Relaxed structures: P63mc MoN(10-10) on P6422 TaSi2(0001)

3 cells of MoN(10-10) on 5 of TaSi2(0001), with [1-213] along [1-100]; the film is strained by +2.9% and −1.4% in the plane and −0.1% along its normal. The learned potential PET-MAD placed the film on the substrate, for up to three pairs of terminations. DFT then relaxed up to 6 Å on each side of the interface, with the rest of the substrate held and the rest of the film rigid, and the same atoms of each slab alone.

The interface (72 Mo, 72 N, 60 Si and 30 Ta atoms), relaxed in r2SCAN+rVV10:
234
Lattice="0 8.2571 0 -11.918 -4.1285 0 0 0 40.32" pbc="T T F"
Si -8.379 -0.725 7.003
Si -3.612 -0.725 7.003
Si -10.694 0.728 7.003
Si -5.927 0.728 7.003
Si -1.16 0.728 7.003
Si -10.762 3.403 7.003
Si -5.995 3.403 7.003
Si -1.228 3.403 7.003
Si -8.311 4.857 7.003
Si -3.544 4.857 7.003
Ta -10.725 -2.064 7.111
Ta -5.958 -2.064 7.111
Ta -8.341 2.064 7.111
Ta -3.574 2.064 7.111
Ta -1.191 6.193 7.111
Si -9.531 -1.311 9.207
Si -4.764 -1.311 9.207
Ta -7.152 0 9.204
Ta -2.385 0 9.204
Si -9.536 1.307 9.207
Si -4.768 1.307 9.207
Si -0.001 1.307 9.207
Si -11.915 2.818 9.207
Si -7.148 2.818 9.207
Si -2.38 2.818 9.207
Ta -9.536 4.128 9.204
Ta -4.768 4.128 9.204
Ta -0.001 4.128 9.204
Si -7.152 5.436 9.207
Si -2.385 5.436 9.207
Si -10.778 -3.463 11.374
Ta -8.343 -2.064 11.37
Si -10.675 -0.662 11.372
Si -5.908 -0.662 11.372
Si -8.395 0.665 11.374
Si -3.627 0.665 11.374
Ta -10.726 2.064 11.37
Ta -5.959 2.064 11.37
Ta -1.192 2.064 11.37
Si -8.292 3.466 11.372
Si -3.525 3.466 11.372
Si -6.011 4.794 11.374
Si -1.244 4.794 11.374
Ta -3.576 6.193 11.37
Si -1.141 7.595 11.372
Si -3.632 -0.657 13.542
Si -1.136 0.656 13.544
Si -6.027 3.469 13.545
Si -3.51 4.78 13.542
Ta -1.181 6.194 13.546
Ta -10.723 -2.056 13.57
Si -8.389 -0.656 13.587
Si -10.671 0.663 13.581
Si -5.923 0.657 13.586
Ta -8.349 2.065 13.562
Ta -3.576 2.058 13.568
Si -10.781 3.475 13.568
Si -1.234 3.471 13.584
Si -8.303 4.786 13.571
Ta -5.967 6.187 13.551
Si -4.747 -1.324 15.69
Ta -2.38 -0.005 15.716
Si -0.049 1.337 15.727
Si -7.113 2.762 15.729
Ta -4.764 4.12 15.7
Si -7.13 5.409 15.74
Si -2.403 5.433 15.699
Si -0.013 6.969 15.747
Si -9.559 -1.263 15.783
Ta -11.916 0.049 15.809
Ta -7.157 -0.034 15.83
Si -9.503 1.305 15.784
Si -4.793 1.314 15.765
Si -2.395 2.858 15.766
Ta -9.547 4.142 15.78
Si -8.162 3.47 17.828
Ta -3.579 6.18 17.827
Si -10.883 -3.27 17.889
Ta -8.352 -2.124 17.884
Si -3.709 0.575 17.931
Ta -1.364 1.999 17.913
Ta -10.636 2.189 17.932
Si -5.904 -0.92 17.962
Ta -5.892 2.062 17.998
Si -5.872 4.747 17.957
Si -1.232 5.016 17.96
Si -10.744 -0.733 18.118
Si -3.552 3.499 18.111
Si -1.277 7.614 18.078
Si -8.381 0.66 18.262
N -6.605 -1.284 19.594
N -4.729 0.944 19.615
N -2.534 2.739 19.607
N -8.613 4.924 19.622
N -0.755 4.877 19.677
N -10.525 2.671 19.881
Mo -8.469 2.757 20.148
Mo -2.667 0.562 20.245
Mo -10.648 0.562 20.379
Mo -0.532 2.922 20.435
Mo -4.548 -1.255 20.49
Mo -8.539 -1.196 20.497
Mo -6.684 0.671 20.495
Mo -4.523 2.837 20.525
Mo -6.713 4.72 20.487
Mo -2.723 4.782 20.54
Mo -10.57 -3.533 20.563
Mo -0.567 6.914 20.571
N -10.56 -1.409 21.232
N -0.69 0.731 21.184
N -6.604 2.793 21.247
N -4.702 4.945 21.176
N -2.635 6.891 21.221
N -8.686 0.805 21.286
N -7.554 -2.402 22.035
N -3.545 1.665 22.027
N -5.637 -0.288 22.099
N -11.496 1.631 22.126
N -9.526 3.789 22.084
N -1.612 3.753 22.077
Mo -9.54 -2.361 22.784
Mo -7.638 -0.362 22.827
Mo -5.572 1.792 22.794
Mo -11.599 3.732 22.779
Mo -3.649 3.775 22.815
Mo -1.608 5.889 22.787
Mo -3.672 -0.369 22.942
Mo -5.572 5.931 22.902
Mo -11.614 -0.391 23.003
Mo -9.537 1.77 23.017
Mo -1.588 1.766 22.96
Mo -7.598 3.789 22.984
N -11.484 -2.503 23.716
N -9.562 -0.351 23.733
N -1.607 -0.373 23.72
N -7.494 1.671 23.734
N -5.559 3.778 23.726
N -3.54 5.784 23.712
N -6.654 -1.332 24.542
N -4.665 0.751 24.528
N -2.679 2.811 24.539
N -8.648 4.873 24.534
N -0.701 4.864 24.533
N -10.635 2.824 24.56
Mo -4.593 -1.353 25.238
Mo -10.606 0.705 25.235
Mo -2.661 0.705 25.235
Mo -8.566 2.776 25.238
Mo -0.62 2.776 25.238
Mo -6.634 4.833 25.235
Mo -10.558 -3.425 25.498
Mo -8.617 -1.355 25.503
Mo -6.585 0.703 25.498
Mo -4.644 2.773 25.503
Mo -2.613 4.832 25.498
Mo -0.671 6.902 25.503
N -10.631 -1.307 26.218
N -8.645 0.744 26.199
N -0.699 0.744 26.199
N -6.658 2.821 26.218
N -4.672 4.872 26.199
N -2.685 6.95 26.218
N -7.546 -2.445 27.008
N -5.491 -0.434 27.008
N -11.519 1.684 27.008
N -3.573 1.684 27.008
N -9.463 3.694 27.008
N -1.518 3.694 27.008
Mo -9.584 -2.473 27.722
Mo -7.522 -0.325 27.715
Mo -5.612 1.656 27.722
Mo -11.495 3.804 27.715
Mo -3.55 3.804 27.715
Mo -1.639 5.785 27.722
Mo -11.491 -0.32 27.982
Mo -3.546 -0.32 27.982
Mo -9.584 1.661 27.973
Mo -1.638 1.661 27.973
Mo -7.519 3.808 27.982
Mo -5.611 5.789 27.973
N -11.528 -2.424 28.695
N -9.485 -0.417 28.704
N -1.539 -0.417 28.704
N -7.555 1.704 28.695
N -5.512 3.711 28.704
N -3.583 5.833 28.695
N -6.639 -1.317 29.503
N -4.626 0.714 29.505
N -10.611 2.811 29.503
N -2.666 2.812 29.503
N -8.599 4.842 29.505
N -0.654 4.842 29.505
Mo -4.636 -1.388 30.285
Mo -10.537 0.727 30.267
Mo -2.592 0.727 30.267
Mo -8.609 2.74 30.285
Mo -0.664 2.74 30.285
Mo -6.564 4.856 30.267
Mo -10.509 -3.431 30.407
Mo -8.566 -1.433 30.41
Mo -6.537 0.698 30.407
Mo -4.593 2.696 30.41
Mo -2.564 4.826 30.407
Mo -0.621 6.824 30.41
N -10.584 -1.349 31.113
N -8.565 0.683 31.105
N -0.62 0.683 31.105
N -6.611 2.779 31.113
N -4.593 4.811 31.105
N -2.639 6.908 31.113
N -7.564 -2.416 32.223
N -5.604 -0.322 32.185
N -11.537 1.713 32.223
N -3.591 1.713 32.223
N -9.576 3.807 32.185
N -1.631 3.807 32.185
Mo -9.595 -2.35 32.645
Mo -7.646 -0.308 32.647
Mo -5.622 1.778 32.645
Mo -11.619 3.82 32.647
Mo -3.674 3.82 32.647
Mo -1.649 5.907 32.645
Mo -11.505 -0.499 32.689
Mo -3.559 -0.499 32.689
Mo -9.457 1.665 32.655
Mo -1.511 1.665 32.655
Mo -7.532 3.63 32.689
Mo -5.484 5.794 32.655
N -11.546 -2.422 33.421
N -9.612 -0.307 33.399
N -1.667 -0.306 33.399
N -7.574 1.707 33.421
N -5.639 3.822 33.399
N -3.601 5.835 33.421

The strained slab of P63mc MoN(10-10) alone (72 Mo and 72 N atoms), relaxed in r2SCAN+rVV10:
144
Lattice="0 8.2571 0 -11.918 -4.1285 0 0 0 26.88" pbc="T T F"
N -6.641 -1.339 6.624
N -4.611 0.682 6.638
N -10.614 2.79 6.624
N -2.669 2.79 6.624
N -8.584 4.811 6.638
N -0.638 4.811 6.638
Mo -10.517 -3.464 7.41
Mo -8.573 -1.432 7.412
Mo -4.728 -1.325 7.391
Mo -6.544 0.664 7.41
Mo -10.631 0.836 7.366
Mo -2.686 0.836 7.366
Mo -4.601 2.697 7.412
Mo -8.701 2.804 7.391
Mo -0.755 2.804 7.391
Mo -2.571 4.793 7.41
Mo -6.658 4.964 7.366
Mo -0.628 6.825 7.412
N -10.612 -1.338 7.808
N -6.639 2.791 7.808
N -2.666 6.919 7.808
N -8.591 0.682 7.86
N -0.646 0.682 7.861
N -4.619 4.81 7.86
N -7.599 -2.396 8.966
N -5.628 -0.325 8.969
N -11.572 1.732 8.966
N -3.627 1.732 8.966
N -9.601 3.803 8.969
N -1.656 3.803 8.969
Mo -9.62 -2.374 9.636
Mo -7.648 -0.328 9.638
Mo -5.647 1.755 9.636
Mo -11.62 3.8 9.638
Mo -3.675 3.8 9.638
Mo -1.675 5.883 9.636
Mo -11.581 -0.321 9.724
Mo -3.635 -0.321 9.724
Mo -9.587 1.75 9.749
Mo -1.641 1.75 9.748
Mo -7.608 3.808 9.723
Mo -5.614 5.879 9.749
N -11.518 -2.456 10.556
N -9.56 -0.374 10.559
N -1.614 -0.374 10.559
N -7.546 1.673 10.556
N -5.587 3.755 10.559
N -3.573 5.801 10.556
N -4.688 0.745 11.335
N -8.66 4.873 11.335
N -0.715 4.873 11.335
N -6.66 -1.333 11.365
N -10.633 2.796 11.366
N -2.687 2.796 11.366
Mo -4.603 -1.357 12.069
Mo -10.616 0.701 12.066
Mo -2.671 0.701 12.066
Mo -8.575 2.772 12.069
Mo -0.63 2.772 12.069
Mo -6.644 4.829 12.066
Mo -10.568 -3.429 12.329
Mo -8.627 -1.359 12.334
Mo -6.595 0.7 12.329
Mo -4.654 2.769 12.334
Mo -2.623 4.828 12.329
Mo -0.681 6.898 12.334
N -10.641 -1.311 13.048
N -8.655 0.74 13.03
N -0.709 0.74 13.03
N -6.668 2.817 13.048
N -4.682 4.868 13.03
N -2.695 6.946 13.048
N -7.556 -2.449 13.838
N -5.501 -0.438 13.838
N -11.529 1.68 13.838
N -3.583 1.68 13.838
N -9.473 3.69 13.838
N -1.528 3.69 13.838
Mo -7.532 -0.329 14.545
Mo -11.505 3.8 14.545
Mo -3.56 3.8 14.545
Mo -9.594 -2.477 14.553
Mo -5.622 1.652 14.553
Mo -1.649 5.78 14.553
Mo -11.501 -0.324 14.813
Mo -3.556 -0.324 14.813
Mo -9.594 1.657 14.803
Mo -1.648 1.657 14.803
Mo -7.529 3.804 14.813
Mo -5.621 5.785 14.803
N -11.538 -2.428 15.525
N -9.495 -0.421 15.534
N -1.549 -0.421 15.534
N -7.565 1.7 15.525
N -5.522 3.707 15.534
N -3.593 5.829 15.525
N -6.649 -1.321 16.334
N -4.636 0.71 16.335
N -10.621 2.807 16.334
N -2.676 2.808 16.334
N -8.609 4.838 16.335
N -0.664 4.838 16.335
Mo -4.646 -1.392 17.116
Mo -10.547 0.723 17.097
Mo -2.602 0.723 17.097
Mo -8.619 2.736 17.116
Mo -0.674 2.736 17.116
Mo -6.574 4.852 17.097
Mo -10.52 -3.435 17.238
Mo -8.576 -1.437 17.241
Mo -6.547 0.694 17.238
Mo -4.603 2.692 17.241
Mo -2.574 4.822 17.238
Mo -0.631 6.821 17.241
N -10.594 -1.353 17.944
N -8.575 0.679 17.936
N -0.63 0.679 17.936
N -6.622 2.775 17.944
N -4.603 4.808 17.936
N -2.649 6.904 17.944
N -5.614 -0.326 19.016
N -9.586 3.803 19.016
N -1.641 3.803 19.016
N -7.574 -2.42 19.054
N -11.547 1.709 19.054
N -3.601 1.709 19.054
Mo -9.605 -2.354 19.475
Mo -11.515 -0.503 19.52
Mo -3.569 -0.503 19.52
Mo -7.656 -0.312 19.478
Mo -9.467 1.661 19.485
Mo -1.521 1.661 19.485
Mo -5.632 1.774 19.475
Mo -7.542 3.626 19.52
Mo -11.629 3.816 19.478
Mo -3.684 3.816 19.478
Mo -5.494 5.79 19.485
Mo -1.659 5.903 19.475
N -9.622 -0.31 20.229
N -1.676 -0.31 20.229
N -5.649 3.818 20.229
N -11.556 -2.426 20.252
N -7.584 1.703 20.252
N -3.611 5.831 20.252

The interface (72 Mo, 72 N, 60 Si and 30 Ta atoms), relaxed in r2SCAN+rVV10:
234
Lattice="0 8.2571 0 -11.918 -4.1285 0 0 0 40.32" pbc="T T F"
Si -8.379 -0.725 7.004
Si -3.612 -0.725 7.004
Si -10.694 0.728 7.004
Si -5.927 0.728 7.004
Si -1.16 0.728 7.004
Si -10.762 3.403 7.004
Si -5.995 3.403 7.004
Si -1.228 3.403 7.004
Si -8.311 4.857 7.004
Si -3.544 4.857 7.004
Ta -10.725 -2.064 7.112
Ta -5.958 -2.064 7.112
Ta -8.341 2.064 7.112
Ta -3.574 2.064 7.112
Ta -1.191 6.193 7.112
Si -9.531 -1.311 9.208
Si -4.764 -1.311 9.208
Ta -7.152 0 9.205
Ta -2.385 0 9.205
Si -9.536 1.307 9.208
Si -4.768 1.307 9.208
Si -0.001 1.307 9.208
Si -11.915 2.818 9.208
Si -7.148 2.818 9.208
Si -2.38 2.818 9.208
Ta -9.536 4.128 9.205
Ta -4.768 4.128 9.205
Ta -0.001 4.128 9.205
Si -7.152 5.436 9.208
Si -2.385 5.436 9.208
Si -10.778 -3.463 11.375
Ta -8.343 -2.064 11.371
Si -10.675 -0.662 11.373
Si -5.908 -0.662 11.373
Si -8.395 0.665 11.375
Si -3.627 0.665 11.375
Ta -10.726 2.064 11.371
Ta -5.959 2.064 11.371
Ta -1.192 2.064 11.371
Si -8.292 3.466 11.373
Si -3.525 3.466 11.373
Si -6.011 4.794 11.375
Si -1.244 4.794 11.375
Ta -3.576 6.193 11.371
Si -1.141 7.595 11.373
Si -3.634 -0.655 13.544
Si -10.659 0.661 13.548
Si -1.137 0.658 13.543
Ta -3.589 2.064 13.546
Si -1.259 3.479 13.543
Ta -10.72 -2.057 13.552
Si -8.384 -0.657 13.572
Si -5.907 0.653 13.569
Ta -8.338 2.065 13.563
Si -10.763 3.472 13.587
Si -6.017 3.467 13.581
Si -8.299 4.785 13.588
Si -3.536 4.786 13.584
Ta -5.964 6.186 13.57
Ta -1.193 6.201 13.569
Si -9.558 -1.277 15.742
Si -4.722 -1.335 15.727
Ta -2.39 0.007 15.716
Si -4.757 1.29 15.746
Si -0.024 1.326 15.691
Si -9.573 1.367 15.733
Si -2.367 2.827 15.699
Ta -0.006 4.138 15.701
Ta -7.141 -0.01 15.784
Si -11.894 2.814 15.767
Si -7.187 2.825 15.787
Ta -4.772 4.081 15.809
Ta -9.532 4.167 15.833
Si -7.127 5.393 15.781
Si -2.376 5.4 15.765
Si -8.524 0.639 17.845
Ta -1.193 2.08 17.828
Ta -8.336 -2.014 17.882
Si -5.805 -0.856 17.891
Ta -6.053 1.937 17.933
Ta -3.406 6.258 17.912
Si -1.065 7.681 17.931
Si -10.79 -3.208 17.964
Si -10.82 -0.619 17.956
Ta -10.795 2.063 18.002
Si -3.544 3.24 17.96
Si -3.495 0.641 18.077
Si -1.221 4.76 18.114
Si -5.945 4.861 18.117
Si -8.313 3.47 18.255
N -10.094 -2.839 19.595
N -8.1 -0.762 19.596
N -2.246 5.524 19.609
N -0.05 7.319 19.616
N -4.019 3.382 19.676
N -6.175 1.471 19.884
Mo -8.231 1.389 20.147
Mo -2.117 -0.561 20.246
Mo -6.044 3.572 20.381
Mo -4.25 5.34 20.437
Mo -9.985 -0.573 20.493
Mo -0.243 1.25 20.484
Mo -10.015 3.465 20.501
Mo -2.05 3.479 20.538
Mo -8.159 5.326 20.494
Mo -0.256 5.424 20.521
Mo -6.13 -0.591 20.554
Mo -4.212 1.344 20.562
N -4.086 -0.736 21.183
N -2.15 1.369 21.233
N -0.074 3.308 21.18
N -6.143 5.547 21.236
N -10.101 1.347 21.257
N -8.006 3.329 21.28
N -9.14 -1.723 22.026
N -1.229 6.595 22.024
N -11.063 -3.832 22.103
N -7.174 0.34 22.08
N -5.192 2.499 22.12
N -3.166 4.506 22.074
Mo -7.155 -1.77 22.793
Mo -5.102 0.399 22.766
Mo -11.121 2.336 22.808
Mo -3.17 2.356 22.801
Mo -9.06 4.498 22.818
Mo -1.128 4.491 22.805
Mo -11.116 -1.793 22.898
Mo -9.102 0.331 22.993
Mo -1.105 0.37 22.956
Mo -7.148 2.365 23.004
Mo -5.081 4.513 23.012
Mo -3.184 6.5 22.951
N -5.201 -1.628 23.711
N -11.144 0.359 23.731
N -3.179 0.381 23.723
N -9.187 2.458 23.731
N -1.226 2.473 23.708
N -7.143 4.484 23.736
N -10.006 -2.822 24.528
N -8.074 -0.708 24.547
N -6.03 1.283 24.543
N -4.106 3.429 24.549
N -2.066 5.427 24.525
N -0.141 7.541 24.546
Mo -10.121 -0.747 25.242
Mo -2.176 -0.747 25.242
Mo -8.059 1.4 25.234
Mo -0.114 1.4 25.234
Mo -6.148 3.381 25.242
Mo -4.087 5.529 25.234
Mo -8.056 -2.724 25.502
Mo -6.148 -0.743 25.492
Mo -4.083 1.405 25.502
Mo -10.12 3.386 25.492
Mo -2.175 3.386 25.492
Mo -0.11 5.533 25.502
N -4.111 -0.719 26.212
N -10.003 1.293 26.21
N -2.058 1.293 26.21
N -8.084 3.41 26.212
N -0.139 3.41 26.212
N -6.03 5.421 26.21
N -11.171 -3.707 27.002
N -9.18 -1.663 27.02
N -7.199 0.422 27.002
N -5.207 2.466 27.02
N -3.226 4.551 27.002
N -1.235 6.594 27.02
Mo -7.116 -1.692 27.718
Mo -5.184 0.365 27.715
Mo -11.089 2.437 27.718
Mo -3.143 2.437 27.718
Mo -9.157 4.494 27.715
Mo -1.212 4.494 27.715
Mo -11.14 -1.694 27.983
Mo -9.109 0.364 27.978
Mo -1.163 0.364 27.978
Mo -7.167 2.434 27.983
Mo -5.136 4.493 27.978
Mo -3.195 6.563 27.983
N -5.196 -1.67 28.709
N -11.153 0.39 28.693
N -3.207 0.39 28.693
N -9.169 2.459 28.709
N -1.224 2.459 28.709
N -7.18 4.519 28.693
N -10.092 -2.77 29.503
N -8.058 -0.752 29.507
N -6.119 1.358 29.503
N -4.085 3.376 29.507
N -2.147 5.487 29.503
N -0.113 7.505 29.507
Mo -10.065 -0.665 30.277
Mo -2.12 -0.665 30.277
Mo -8.144 1.321 30.273
Mo -0.198 1.321 30.273
Mo -6.093 3.464 30.277
Mo -4.171 5.45 30.273
Mo -8.175 -2.767 30.403
Mo -6.126 -0.627 30.403
Mo -4.202 1.362 30.403
Mo -10.098 3.501 30.403
Mo -2.153 3.501 30.403
Mo -0.23 5.49 30.403
N -4.114 -0.726 31.115
N -10.12 1.382 31.103
N -2.174 1.382 31.103
N -8.087 3.402 31.115
N -0.142 3.402 31.115
N -6.147 5.511 31.103
N -11.107 -3.786 32.221
N -9.107 -1.734 32.198
N -7.134 0.342 32.221
N -5.134 2.394 32.198
N -3.161 4.471 32.221
N -1.161 6.523 32.198
Mo -7.061 -1.769 32.646
Mo -5.102 0.301 32.633
Mo -9.201 0.408 32.649
Mo -1.256 0.408 32.649
Mo -11.033 2.36 32.646
Mo -3.088 2.36 32.646
Mo -9.075 4.429 32.633
Mo -1.129 4.429 32.633
Mo -5.229 4.537 32.649
Mo -11.159 -1.577 32.696
Mo -7.187 2.551 32.696
Mo -3.214 6.68 32.696
N -5.103 -1.75 33.401
N -11.098 0.345 33.417
N -3.153 0.345 33.417
N -9.075 2.379 33.401
N -1.13 2.379 33.401
N -7.126 4.473 33.417

The strained slab of P63mc MoN(10-10) alone (72 Mo and 72 N atoms), relaxed in r2SCAN+rVV10:
144
Lattice="0 8.2571 0 -11.918 -4.1285 0 0 0 26.88" pbc="T T F"
N -10.118 -2.758 6.643
N -8.072 -0.756 6.625
N -6.145 1.371 6.643
N -4.099 3.373 6.625
N -2.172 5.499 6.643
N -0.127 7.501 6.625
Mo -8.193 -2.765 7.418
Mo -9.977 -0.736 7.386
Mo -6.138 -0.632 7.418
Mo -8.084 1.192 7.372
Mo -0.139 1.192 7.372
Mo -4.22 1.364 7.418
Mo -6.004 3.392 7.386
Mo -10.111 3.496 7.418
Mo -2.165 3.496 7.418
Mo -4.111 5.321 7.372
Mo -0.247 5.492 7.418
Mo -2.031 7.521 7.386
N -4.1 -0.759 7.827
N -8.072 3.37 7.827
N -0.127 3.37 7.827
N -10.117 1.379 7.87
N -2.172 1.379 7.87
N -6.144 5.507 7.87
N -11.092 -3.817 8.971
N -9.105 -1.75 8.965
N -7.119 0.311 8.971
N -5.132 2.379 8.965
N -3.147 4.44 8.971
N -1.16 6.507 8.965
Mo -7.085 -1.765 9.644
Mo -5.098 0.298 9.646
Mo -11.057 2.364 9.644
Mo -3.112 2.364 9.644
Mo -9.07 4.427 9.646
Mo -1.125 4.427 9.646
Mo -11.094 -1.761 9.726
Mo -7.122 2.368 9.726
Mo -3.149 6.496 9.726
Mo -9.104 0.295 9.758
Mo -1.158 0.294 9.758
Mo -5.131 4.423 9.758
N -5.18 -1.697 10.559
N -11.136 0.365 10.566
N -3.191 0.365 10.566
N -9.153 2.431 10.559
N -1.207 2.431 10.559
N -7.163 4.493 10.566
N -10.017 -2.85 11.351
N -8.09 -0.722 11.362
N -6.045 1.278 11.351
N -4.117 3.407 11.362
N -2.072 5.407 11.351
N -0.144 7.535 11.362
Mo -10.132 -0.765 12.076
Mo -8.07 1.383 12.069
Mo -0.124 1.383 12.069
Mo -6.159 3.364 12.076
Mo -4.097 5.511 12.069
Mo -2.186 7.492 12.076
Mo -8.066 -2.741 12.336
Mo -6.158 -0.76 12.326
Mo -4.093 1.387 12.336
Mo -10.131 3.368 12.326
Mo -2.186 3.368 12.326
Mo -0.121 5.516 12.336
N -4.122 -0.736 13.046
N -10.014 1.276 13.044
N -2.068 1.276 13.044
N -8.094 3.393 13.046
N -0.149 3.393 13.046
N -6.041 5.404 13.044
N -11.182 -3.724 13.836
N -7.209 0.404 13.836
N -3.236 4.533 13.836
N -9.191 -1.68 13.854
N -5.218 2.449 13.854
N -1.245 6.577 13.854
Mo -5.195 0.348 14.549
Mo -9.167 4.477 14.549
Mo -1.222 4.477 14.549
Mo -7.127 -1.709 14.552
Mo -11.099 2.419 14.552
Mo -3.154 2.419 14.552
Mo -11.15 -1.712 14.817
Mo -9.119 0.347 14.812
Mo -1.174 0.347 14.812
Mo -7.178 2.417 14.817
Mo -5.146 4.476 14.812
Mo -3.205 6.545 14.817
N -5.207 -1.687 15.543
N -11.163 0.373 15.527
N -3.218 0.373 15.527
N -9.179 2.441 15.543
N -1.234 2.441 15.543
N -7.191 4.501 15.527
N -10.102 -2.788 16.337
N -8.069 -0.77 16.341
N -6.13 1.341 16.337
N -4.096 3.359 16.341
N -2.157 5.47 16.337
N -0.123 7.487 16.341
Mo -10.076 -0.682 17.111
Mo -2.131 -0.682 17.111
Mo -8.154 1.304 17.108
Mo -0.209 1.304 17.108
Mo -6.103 3.446 17.111
Mo -4.181 5.433 17.108
Mo -8.186 -2.784 17.238
Mo -6.136 -0.644 17.237
Mo -4.213 1.345 17.238
Mo -10.109 3.484 17.237
Mo -2.163 3.484 17.237
Mo -0.24 5.473 17.238
N -4.125 -0.744 17.949
N -10.13 1.365 17.937
N -2.185 1.365 17.937
N -8.098 3.385 17.949
N -0.152 3.385 17.949
N -6.158 5.493 17.937
N -9.117 -1.751 19.032
N -5.144 2.377 19.032
N -1.172 6.505 19.032
N -11.117 -3.804 19.055
N -7.144 0.325 19.055
N -3.172 4.453 19.055
Mo -7.071 -1.786 19.48
Mo -11.17 -1.595 19.53
Mo -5.112 0.283 19.467
Mo -9.212 0.391 19.484
Mo -1.266 0.391 19.484
Mo -11.044 2.342 19.48
Mo -3.099 2.342 19.48
Mo -7.197 2.534 19.53
Mo -9.085 4.412 19.467
Mo -1.14 4.412 19.467
Mo -5.239 4.519 19.484
Mo -3.225 6.663 19.53
N -5.113 -1.767 20.236
N -9.086 2.362 20.236
N -1.14 2.362 20.236
N -11.109 0.327 20.252
N -3.163 0.327 20.252
N -7.136 4.456 20.252
